Relaxed surfaces of Ga2SiO5 (Pnnm)

Miller indices refer to the conventional cell with roughly a = 8.0 Å, b = 8.1 Å, c = 5.7 Å. A slab's termination, or an adsorbate's site, needn't be the most stable one. Unless it was free, the lattice is the bulk crystal's, which may come from another functional.

A (100) slab with H added as an adsorbate (8 Ga, 1 H, 20 O and 4 Si atoms, net moment 1 μB), relaxed in r2SCAN with the first 17 atoms held:
33
Lattice="5.743 0 0 0 8.1211 0 0 0 21.9218" pbc="T T F"
O 2.761 2.53 5.902
O 5.586 2.802 6.349
Ga 3.994 3.646 6.436
O 2.859 7.346 6.369
Ga 2.853 0.98 6.835
O 4.17 5.211 7.392
Si 2.817 6.246 7.546
O 1.592 5.216 7.566
Si 0.002 2.036 7.761
O 1.341 1.131 7.959
O 4.374 1.128 7.991
Ga 0.098 5.194 8.62
O 5.66 3.258 8.86
O 5.724 7.013 9.027
O 2.899 7.053 8.986
Ga 4.349 0.02 9.701
Ga 1.394 8.101 9.721
O 0.016 1.093 10.393
O 2.848 1.045 10.459
O 0.065 4.858 10.571
Ga 5.678 2.918 10.816
O 1.368 6.977 11.443
O 4.417 6.966 11.481
Si 0.022 6.053 11.674
Si 2.899 1.917 11.876
O 4.172 2.891 11.875
O 1.553 2.93 11.978
Ga 2.88 7.193 12.504
O 2.857 0.794 13.056
O 0.079 5.362 13.135
Ga 1.471 4.188 13.507
H 3.803 5.244 13.542
O 2.889 5.584 13.484

A (100) slab (8 Ga, 20 O and 4 Si atoms), relaxed in r2SCAN with the first 17 atoms held:
32
Lattice="5.743 0 0 0 8.1211 0 0 0 21.9218" pbc="T T F"
O 2.761 2.53 5.902
O 5.586 2.802 6.349
Ga 3.994 3.646 6.436
O 2.859 7.346 6.369
Ga 2.853 0.98 6.835
O 4.17 5.211 7.392
Si 2.817 6.246 7.546
O 1.592 5.216 7.566
Si 0.002 2.036 7.761
O 1.341 1.131 7.959
O 4.374 1.128 7.991
Ga 0.098 5.194 8.62
O 5.66 3.258 8.86
O 5.724 7.013 9.027
O 2.899 7.053 8.986
Ga 4.349 0.02 9.701
Ga 1.394 8.101 9.721
O 0.018 1.108 10.393
O 2.843 1.068 10.436
O 0.077 4.864 10.561
Ga 5.644 2.927 10.802
O 1.364 6.992 11.433
O 4.397 6.991 11.463
Si 5.736 6.085 11.662
Si 2.925 1.875 11.875
O 4.151 2.903 11.857
O 1.572 2.91 12.026
Ga 2.886 7.143 12.588
Ga 1.742 4.476 12.985
O 2.881 0.776 13.054
O 0.147 5.316 13.072
O 2.975 5.592 13.522
